Relaxed structures: P213 CoSi(110) on Pnma MoO3(100)

3 cells of CoSi(110) on 6 of MoO3(100), with [1-11] along [001]; the film is strained by +3.2% and +2.9% in the plane and −1.8% along its normal. The learned potential PET-MAD placed the film on the substrate, for up to three pairs of terminations. DFT then relaxed up to 6 Å on each side of the interface, with the rest of the substrate held and the rest of the film rigid, and the same atoms of each slab alone.

The strained slab of P213 CoSi(110) alone (48 Co and 48 Si atoms), relaxed in r2SCAN+rVV10:
96
Lattice="0 7.8029 0 -11.0606 0 0 0 0 25.6" pbc="T T F"
Si -3.575 0.037 6.984
Si -7.261 2.638 6.984
Si -10.948 5.239 6.984
Si -1.362 1.509 7.555
Co -5.123 1.803 7.559
Si -5.049 4.11 7.555
Co -8.81 4.404 7.559
Si -8.736 6.711 7.555
Co -1.437 7.005 7.559
Co -10.265 0.59 8.187
Co -2.892 3.192 8.187
Co -6.579 5.792 8.187
Co -7.492 0.721 8.333
Co -0.118 3.322 8.333
Co -3.805 5.923 8.333
Si -9.087 2.465 8.85
Si -5.401 7.667 8.85
Si -1.714 5.066 8.85
Co -3.155 0.686 9.095
Co -6.841 3.287 9.095
Co -10.528 5.888 9.095
Si -4.533 2.5 9.598
Si -8.22 5.101 9.598
Si -0.846 7.702 9.598
Si -1.748 2.514 9.961
Si -5.435 5.115 9.961
Si -9.122 7.715 9.961
Si -6.969 1.513 10.521
Co -10.656 1.8 10.525
Si -10.656 4.114 10.521
Co -3.282 4.401 10.525
Si -3.282 6.715 10.521
Co -6.969 7.002 10.525
Co -4.718 0.685 11.167
Co -8.405 3.286 11.167
Co -1.031 5.887 11.167
Co -1.982 0.674 11.417
Co -5.669 3.275 11.418
Co -9.356 5.876 11.417
Co -8.677 0.691 12.048
Si -3.509 2.496 12.025
Co -1.303 3.292 12.048
Si -7.196 5.097 12.025
Co -4.99 5.893 12.048
Si -10.883 7.698 12.025
Si -10.06 2.502 12.613
Si -2.686 5.103 12.613
Si -6.373 7.704 12.613
Si -7.307 2.486 12.999
Si -10.994 5.086 12.999
Si -3.62 7.687 12.999
Co -5.124 1.801 13.541
Co -8.811 4.402 13.541
Co -1.437 7.003 13.541
Si -1.432 1.531 13.567
Si -5.119 4.132 13.567
Si -8.806 6.733 13.567
Co -10.253 0.687 14.175
Co -2.88 3.288 14.175
Co -6.567 5.889 14.175
Co -7.494 0.676 14.416
Co -0.121 3.277 14.416
Co -3.807 5.878 14.416
Co -3.163 0.675 15.064
Si -9.034 2.517 15.078
Co -6.85 3.276 15.064
Si -1.66 5.118 15.078
Co -10.537 5.877 15.064
Si -5.347 7.719 15.078
Si -4.548 2.481 15.636
Si -8.235 5.082 15.636
Si -0.861 7.683 15.636
Si -1.763 2.497 15.996
Si -5.45 5.098 15.996
Si -9.137 7.699 15.996
Co -10.647 1.802 16.491
Co -3.274 4.403 16.491
Co -6.96 7.004 16.491
Si -6.946 1.585 16.763
Si -10.633 4.186 16.763
Si -3.259 6.787 16.763
Co -4.764 0.69 17.245
Co -8.451 3.291 17.245
Co -1.077 5.892 17.245
Co -1.89 0.723 17.402
Co -5.577 3.323 17.402
Co -9.264 5.924 17.402
Co -8.688 0.7 18.025
Si -3.466 2.466 18.006
Co -1.314 3.301 18.025
Si -7.153 5.067 18.006
Co -5.001 5.902 18.025
Si -10.84 7.668 18.006
Si -10.186 2.44 18.588
Si -2.812 5.041 18.588
Si -6.499 7.642 18.588
